Relaxed surfaces of MnFe2O4 (Fd-3m)

Miller indices refer to the conventional cell with roughly a = 8.6 Å. A slab's termination, or an adsorbate's site, needn't be the most stable one. Unless it was free, the lattice is the bulk crystal's, which may come from another functional.

A (100) slab with O added as an adsorbate (Fe16Mn8O33, net moment 40 μB), relaxed in r2SCAN+U with the first 15 atoms held:
57
Lattice="8.5326 0 0 0 8.5326 0 0 0 22.8126" pbc="T T F"
Mn 8.109 0.43 6.616
O 2.09 0.194 6.859
O 4.081 1.944 6.911
O 6.573 4.444 6.907
O 8.325 6.432 6.868
O 0.112 2.283 6.984
O 6.251 8.415 6.985
Fe 4.1 0.017 7.078
Fe 2.177 2.189 7.078
O 1.929 4.158 7.089
Fe 8.506 4.407 7.068
Fe 6.34 6.341 7.092
O 4.368 6.597 7.111
Mn 5.318 3.207 7.838
Mn 1.215 7.306 7.998
Fe 6.374 0.085 9.015
O 8.439 0.138 8.989
O 1.999 2.237 9.042
O 0.067 4.205 9.035
O 4.332 8.447 9.05
O 6.488 2.098 9.146
Fe 8.497 2.192 9.116
Fe 2.149 4.254 9.07
Fe 4.246 6.346 9.07
O 6.274 6.53 9.073
O 4.18 4.319 9.188
O 2.241 6.248 9.264
Mn 3.129 1.057 10.153
Mn 7.37 5.266 10.193
O 6.603 0.195 10.997
Fe 0.03 0.013 11.203
O 8.48 2.049 11.164
Fe 4.23 4.193 11.235
O 2.189 4.284 11.164
O 4.14 6.276 11.152
O 0.029 6.486 11.241
O 4.331 2.137 11.309
Fe 6.438 2.191 11.281
Fe 2.068 6.265 11.271
O 2.011 8.356 11.264
O 6.234 4.131 11.39
Mn 5.405 7.636 11.956
Mn 1.07 3.201 12.555
Fe 4.229 1.749 13.247
O 4.243 4.365 13.243
Fe 8.049 6.349 13.169
O 0.138 8.184 13.227
Fe 2.05 8.451 13.241
O 6.072 2.185 13.256
O 8.265 4.511 13.325
O 6.105 6.303 13.336
O 2.288 6.423 13.301
O 2.34 1.831 13.414
O 4.103 8.278 13.415
Fe 6.302 4.124 13.54
Mn 4.106 6.172 13.614
O 6.201 4.16 15.163

A (100) slab with O added as an adsorbate (Fe16Mn8O33, net moment 38 μB), relaxed in r2SCAN+U with the first 15 atoms held:
57
Lattice="8.5326 0 0 0 8.5326 0 0 0 22.8126" pbc="T T F"
Mn 8.109 0.43 6.616
O 2.09 0.194 6.859
O 4.081 1.944 6.911
O 6.573 4.444 6.907
O 8.325 6.432 6.868
O 0.112 2.283 6.984
O 6.251 8.415 6.985
Fe 4.1 0.017 7.078
Fe 2.177 2.189 7.078
O 1.929 4.158 7.089
Fe 8.506 4.407 7.068
Fe 6.34 6.341 7.092
O 4.368 6.597 7.111
Mn 5.318 3.207 7.838
Mn 1.215 7.306 7.998
O 8.436 0.129 9.038
O 1.987 2.25 9.045
O 0.059 4.202 9.038
O 4.329 8.452 9.041
Fe 6.366 0.057 9.076
Fe 8.494 2.18 9.099
Fe 2.113 4.276 9.062
O 4.146 4.321 9.125
Fe 4.231 6.37 9.056
O 6.281 6.534 9.059
O 6.505 2.076 9.154
O 2.231 6.246 9.282
Mn 3.135 1.067 10.138
Mn 7.42 5.344 10.184
O 6.558 0.138 11.093
Fe 4.271 4.222 11.099
O 4.183 6.27 11.089
O 8.493 2.052 11.196
O 4.397 2.171 11.186
O 2.157 4.285 11.227
O 0.125 6.488 11.25
Fe 0.029 8.527 11.239
Fe 6.452 2.164 11.281
O 6.276 4.157 11.305
O 2.049 8.36 11.255
Fe 2.189 6.296 11.356
Mn 5.233 7.64 12.175
Mn 0.993 3.223 12.469
Fe 4.219 2.089 13.141
O 4.302 4.104 13.058
O 6.319 6.275 13.126
Fe 8.195 6.364 13.149
O 2.199 2.022 13.155
O 6.18 2.407 13.231
O 8.259 4.425 13.23
O 0.227 8.211 13.24
Fe 2.168 8.498 13.215
Fe 6.226 4.295 13.323
O 4.104 0.199 13.426
O 2.457 6.509 13.359
Mn 4.132 5.74 14.211
O 5.753 4.651 14.924

A (100) slab with O added as an adsorbate (Fe16Mn8O33, net moment 38 μB), relaxed in r2SCAN+U with the first 15 atoms held:
57
Lattice="8.5326 0 0 0 8.5326 0 0 0 22.8126" pbc="T T F"
Mn 8.109 0.43 6.616
O 2.09 0.194 6.859
O 4.081 1.944 6.911
O 6.573 4.444 6.907
O 8.325 6.432 6.868
O 0.112 2.283 6.984
O 6.251 8.415 6.985
Fe 4.1 0.017 7.078
Fe 2.177 2.189 7.078
O 1.929 4.158 7.089
Fe 8.506 4.407 7.068
Fe 6.34 6.341 7.092
O 4.368 6.597 7.111
Mn 5.318 3.207 7.838
Mn 1.215 7.306 7.998
O 8.419 0.126 9
O 2.001 2.246 9.042
O 0.074 4.211 9.036
O 4.323 8.438 9.046
Fe 6.348 0.07 9.051
O 6.475 2.078 9.145
Fe 8.482 2.196 9.097
Fe 2.163 4.26 9.063
Fe 4.278 6.366 9.075
O 6.276 6.522 9.072
O 4.204 4.345 9.191
O 2.287 6.269 9.243
Mn 3.156 1.075 10.148
Mn 7.384 5.288 10.203
O 6.523 0.126 11.043
O 8.459 2.029 11.12
O 2.221 4.327 11.142
Fe 8.517 8.527 11.143
Fe 4.272 4.219 11.218
Fe 2.11 6.333 11.21
O 0.101 6.492 11.173
O 2.004 8.402 11.233
O 4.343 2.169 11.291
Fe 6.425 2.152 11.287
O 4.145 6.277 11.324
O 6.274 4.131 11.383
Mn 5.442 7.615 12.303
Mn 1.069 3.19 12.411
Fe 2.051 0.054 13.197
O 6.15 2.205 13.243
Fe 8.413 6.348 13.171
O 0.089 8.239 13.159
Fe 4.225 2.005 13.254
O 4.302 4.118 13.258
O 8.381 4.523 13.289
O 6.578 6.274 13.28
O 1.881 6.497 13.308
O 2.284 1.928 13.38
Fe 6.398 4.184 13.483
O 3.987 8.426 13.456
Mn 3.722 5.908 13.747
O 6.272 4.233 15.105

A (100) slab with O added as an adsorbate (Fe16Mn8O33, net moment 38 μB), relaxed in r2SCAN+U with the first 15 atoms held:
57
Lattice="8.5326 0 0 0 8.5326 0 0 0 22.8126" pbc="T T F"
Mn 8.109 0.43 6.616
O 2.09 0.194 6.859
O 4.081 1.944 6.911
O 6.573 4.444 6.907
O 8.325 6.432 6.868
O 0.112 2.283 6.984
O 6.251 8.415 6.985
Fe 4.1 0.017 7.078
Fe 2.177 2.189 7.078
O 1.929 4.158 7.089
Fe 8.506 4.407 7.068
Fe 6.34 6.341 7.092
O 4.368 6.597 7.111
Mn 5.318 3.207 7.838
Mn 1.215 7.306 7.998
Fe 6.361 0.065 9.046
O 8.422 0.124 8.996
O 2.004 2.243 9.042
O 0.074 4.207 9.035
O 4.326 8.442 9.046
O 6.485 2.082 9.138
Fe 8.497 2.182 9.091
Fe 2.148 4.263 9.07
Fe 4.254 6.366 9.078
O 6.272 6.529 9.071
O 4.185 4.335 9.178
O 2.257 6.26 9.267
Mn 3.15 1.067 10.154
Mn 7.397 5.301 10.185
O 6.541 0.155 11.043
O 8.465 2.04 11.116
Fe 8.529 0.009 11.2
Fe 6.441 2.187 11.238
Fe 4.258 4.212 11.195
O 2.214 4.304 11.176
O 4.147 6.271 11.237
O 0.066 6.486 11.241
O 2.006 8.389 11.247
O 4.366 2.163 11.277
O 6.257 4.152 11.335
Fe 2.108 6.308 11.271
Mn 5.422 7.584 12.184
Mn 1.036 3.169 12.466
Fe 2.066 0.018 13.213
Fe 4.237 1.942 13.228
O 6.203 2.331 13.227
O 4.399 4.129 13.241
Fe 8.321 6.354 13.191
O 0.108 8.288 13.191
O 8.218 4.431 13.307
O 6.321 6.172 13.343
O 2.033 6.482 13.323
O 2.319 1.932 13.389
O 4.082 8.488 13.41
Fe 6.346 4.199 13.452
Mn 3.911 5.988 13.796
O 6.227 4.203 15.072

A (100) slab with O added as an adsorbate (Fe16Mn8O33, net moment 40 μB), relaxed in r2SCAN+U with the first 15 atoms held:
57
Lattice="8.5326 0 0 0 8.5326 0 0 0 22.8126" pbc="T T F"
Mn 8.109 0.43 6.616
O 2.09 0.194 6.859
O 4.081 1.944 6.911
O 6.573 4.444 6.907
O 8.325 6.432 6.868
O 0.112 2.283 6.984
O 6.251 8.415 6.985
Fe 4.1 0.017 7.078
Fe 2.177 2.189 7.078
O 1.929 4.158 7.089
Fe 8.506 4.407 7.068
Fe 6.34 6.341 7.092
O 4.368 6.597 7.111
Mn 5.318 3.207 7.838
Mn 1.215 7.306 7.998
O 8.425 0.139 8.996
O 1.999 2.251 9.04
O 0.073 4.213 9.035
O 4.328 8.438 9.042
Fe 6.361 0.063 9.053
O 6.495 2.08 9.133
Fe 8.492 2.192 9.087
Fe 2.149 4.264 9.054
Fe 4.264 6.369 9.083
O 6.275 6.524 9.067
O 4.177 4.339 9.183
O 2.266 6.251 9.258
Mn 3.155 1.074 10.136
Mn 7.394 5.305 10.197
O 6.536 0.136 11.044
O 8.486 2.073 11.146
Fe 8.525 0.017 11.184
O 4.377 2.178 11.222
Fe 4.273 4.217 11.202
O 2.182 4.297 11.19
O 0.083 6.516 11.193
O 2.015 8.377 11.195
Fe 6.434 2.167 11.253
O 6.255 4.146 11.341
Fe 2.112 6.327 11.253
O 4.15 6.274 11.266
Mn 5.413 7.629 12.288
Mn 1.065 3.211 12.394
Fe 2.076 0.026 13.15
O 2.235 1.988 13.125
O 8.439 4.419 13.108
Fe 8.34 6.378 13.149
Fe 4.246 2.021 13.184
O 6.182 2.229 13.195
O 4.252 4.065 13.228
O 0.131 8.32 13.157
O 6.417 6.216 13.293
O 2.037 6.512 13.296
O 4.033 0.05 13.426
Fe 6.396 4.177 13.429
Mn 3.837 5.87 13.782
O 6.335 4.204 15.06

A (100) slab with O2H added as an adsorbate (Fe16HMn8O34, net moment 39 μB), relaxed in r2SCAN+U with the first 15 atoms held:
59
Lattice="8.5326 0 0 0 8.5326 0 0 0 22.8126" pbc="T T F"
Mn 8.109 0.43 6.616
O 2.09 0.194 6.859
O 4.081 1.944 6.911
O 6.573 4.444 6.907
O 8.325 6.432 6.868
O 0.112 2.283 6.984
O 6.251 8.415 6.985
Fe 4.1 0.017 7.078
Fe 2.177 2.189 7.078
O 1.929 4.158 7.089
Fe 8.506 4.407 7.068
Fe 6.34 6.341 7.092
O 4.368 6.597 7.111
Mn 5.318 3.207 7.838
Mn 1.215 7.306 7.998
Fe 6.353 0.068 9.047
O 8.421 0.124 8.997
O 2.002 2.249 9.043
O 0.078 4.213 9.033
O 4.323 8.438 9.045
O 6.475 2.076 9.138
Fe 8.481 2.193 9.085
Fe 2.164 4.265 9.063
Fe 4.266 6.37 9.085
O 6.272 6.526 9.068
O 4.201 4.346 9.197
O 2.268 6.268 9.265
Mn 3.158 1.072 10.148
Mn 7.388 5.296 10.177
O 6.53 0.128 11.032
O 8.456 2.047 11.104
Fe 8.523 0.019 11.164
Fe 4.27 4.224 11.229
O 2.223 4.325 11.153
O 2.001 8.393 11.228
O 4.337 2.185 11.29
Fe 6.418 2.152 11.276
O 6.287 4.134 11.346
Fe 2.106 6.327 11.254
O 4.154 6.274 11.3
O 0.059 6.465 11.255
Mn 5.481 7.595 12.291
Mn 1.121 3.129 12.376
Fe 2.055 0.045 13.201
O 6.152 2.186 13.23
Fe 8.355 6.447 13.201
O 0.089 8.364 13.159
Fe 4.234 1.933 13.251
O 4.319 4.148 13.329
O 1.937 6.507 13.316
O 2.312 1.931 13.413
O 6.438 6.217 13.385
O 4.035 8.427 13.439
Fe 6.32 4.178 13.463
O 8.438 4.39 13.511
Mn 3.79 5.999 13.742
H 8.488 4.18 14.497
O 6.5 4.054 15.46
O 7.72 3.988 15.933

A (100) slab with O2H added as an adsorbate (Fe16HMn8O34, net moment 39 μB), relaxed in r2SCAN+U with the first 15 atoms held:
59
Lattice="8.5326 0 0 0 8.5326 0 0 0 22.8126" pbc="T T F"
Mn 8.109 0.43 6.616
O 2.09 0.194 6.859
O 4.081 1.944 6.911
O 6.573 4.444 6.907
O 8.325 6.432 6.868
O 0.112 2.283 6.984
O 6.251 8.415 6.985
Fe 4.1 0.017 7.078
Fe 2.177 2.189 7.078
O 1.929 4.158 7.089
Fe 8.506 4.407 7.068
Fe 6.34 6.341 7.092
O 4.368 6.597 7.111
Mn 5.318 3.207 7.838
Mn 1.215 7.306 7.998
Fe 6.353 0.068 9.046
O 8.421 0.124 8.996
O 2.002 2.248 9.043
O 0.078 4.213 9.033
O 4.322 8.437 9.045
O 6.475 2.075 9.137
Fe 8.482 2.192 9.087
Fe 2.162 4.263 9.065
Fe 4.264 6.369 9.083
O 6.27 6.526 9.067
O 4.198 4.344 9.198
O 2.268 6.267 9.265
Mn 3.157 1.071 10.149
Mn 7.387 5.298 10.175
O 6.53 0.128 11.031
O 8.458 2.046 11.105
Fe 8.522 0.019 11.167
Fe 4.266 4.222 11.23
O 2.221 4.322 11.157
O 2 8.392 11.23
O 4.337 2.184 11.289
Fe 6.417 2.151 11.273
O 6.284 4.134 11.342
Fe 2.104 6.326 11.253
O 4.151 6.27 11.304
O 0.059 6.468 11.253
Mn 5.479 7.594 12.29
Mn 1.117 3.128 12.391
Fe 2.056 0.041 13.202
O 6.155 2.185 13.226
Fe 8.353 6.445 13.2
O 0.089 8.363 13.16
Fe 4.235 1.929 13.252
O 4.325 4.143 13.332
O 1.937 6.506 13.317
O 2.314 1.926 13.415
O 6.435 6.216 13.381
O 4.037 8.428 13.438
Fe 6.328 4.176 13.454
O 8.431 4.395 13.51
Mn 3.79 5.992 13.738
H 8.456 4.211 14.512
O 6.522 4.07 15.46
O 7.748 4.069 15.914

A (100) slab with O2H added as an adsorbate (Fe16HMn8O34, net moment 39 μB), relaxed in r2SCAN+U with the first 15 atoms held:
59
Lattice="8.5326 0 0 0 8.5326 0 0 0 22.8126" pbc="T T F"
Mn 8.109 0.43 6.616
O 2.09 0.194 6.859
O 4.081 1.944 6.911
O 6.573 4.444 6.907
O 8.325 6.432 6.868
O 0.112 2.283 6.984
O 6.251 8.415 6.985
Fe 4.1 0.017 7.078
Fe 2.177 2.189 7.078
O 1.929 4.158 7.089
Fe 8.506 4.407 7.068
Fe 6.34 6.341 7.092
O 4.368 6.597 7.111
Mn 5.318 3.207 7.838
Mn 1.215 7.306 7.998
Fe 6.353 0.069 9.046
O 8.422 0.124 8.997
O 2.002 2.248 9.043
O 0.078 4.213 9.034
O 4.322 8.437 9.045
O 6.476 2.076 9.137
Fe 8.482 2.193 9.088
Fe 2.162 4.263 9.065
Fe 4.264 6.368 9.082
O 6.271 6.526 9.067
O 4.198 4.344 9.198
O 2.268 6.266 9.265
Mn 3.157 1.071 10.149
Mn 7.387 5.297 10.176
O 6.531 0.128 11.03
O 8.459 2.047 11.106
Fe 8.523 0.019 11.165
Fe 4.265 4.22 11.231
O 2.22 4.321 11.158
O 2.001 8.391 11.229
O 4.339 2.183 11.289
Fe 6.419 2.151 11.275
O 6.285 4.134 11.342
Fe 2.105 6.325 11.252
O 4.151 6.27 11.302
O 0.06 6.466 11.253
Mn 5.48 7.593 12.285
Mn 1.116 3.129 12.397
Fe 2.057 0.038 13.2
O 6.154 2.187 13.227
Fe 8.354 6.445 13.199
O 0.09 8.362 13.159
Fe 4.236 1.925 13.25
O 4.322 4.145 13.329
O 1.939 6.507 13.317
O 2.316 1.923 13.414
O 6.437 6.216 13.377
O 4.039 8.426 13.437
Fe 6.323 4.178 13.453
O 8.435 4.396 13.518
Mn 3.794 5.996 13.739
H 8.454 4.246 14.522
O 6.497 4.106 15.457
O 7.714 4.174 15.934

A (100) slab with O2H added as an adsorbate (Fe16HMn8O34, net moment 37 μB), relaxed in r2SCAN+U with the first 15 atoms held:
59
Lattice="8.5326 0 0 0 8.5326 0 0 0 22.8126" pbc="T T F"
Mn 8.109 0.43 6.616
O 2.09 0.194 6.859
O 4.081 1.944 6.911
O 6.573 4.444 6.907
O 8.325 6.432 6.868
O 0.112 2.283 6.984
O 6.251 8.415 6.985
Fe 4.1 0.017 7.078
Fe 2.177 2.189 7.078
O 1.929 4.158 7.089
Fe 8.506 4.407 7.068
Fe 6.34 6.341 7.092
O 4.368 6.597 7.111
Mn 5.318 3.207 7.838
Mn 1.215 7.306 7.998
Fe 6.361 0.066 9.045
O 8.421 0.124 8.994
O 2.005 2.245 9.043
O 0.077 4.206 9.034
O 4.324 8.441 9.047
O 6.483 2.081 9.137
Fe 8.497 2.18 9.091
Fe 2.15 4.264 9.068
Fe 4.255 6.369 9.079
O 6.27 6.53 9.069
O 4.187 4.338 9.182
O 2.259 6.263 9.269
Mn 3.15 1.068 10.155
Mn 7.401 5.308 10.172
O 6.539 0.15 11.04
O 8.463 2.042 11.114
Fe 8.527 0.01 11.208
Fe 6.438 2.176 11.24
Fe 4.251 4.211 11.2
O 2.213 4.31 11.176
O 0.062 6.481 11.247
O 2.002 8.391 11.245
O 4.359 2.172 11.277
O 6.263 4.152 11.325
Fe 2.104 6.314 11.272
O 4.149 6.269 11.257
Mn 5.437 7.589 12.207
Mn 1.033 3.177 12.454
Fe 2.067 0.027 13.211
Fe 4.235 1.956 13.235
O 6.195 2.324 13.218
Fe 8.312 6.356 13.198
O 0.105 8.293 13.191
O 4.415 4.121 13.267
O 2.027 6.486 13.32
O 2.308 1.941 13.394
Fe 6.356 4.187 13.365
O 8.248 4.429 13.378
O 6.323 6.156 13.354
O 4.078 8.495 13.408
Mn 3.9 5.981 13.757
O 6.288 4.199 15.184
H 8.057 3.688 15.443
O 7.214 3.321 15.765
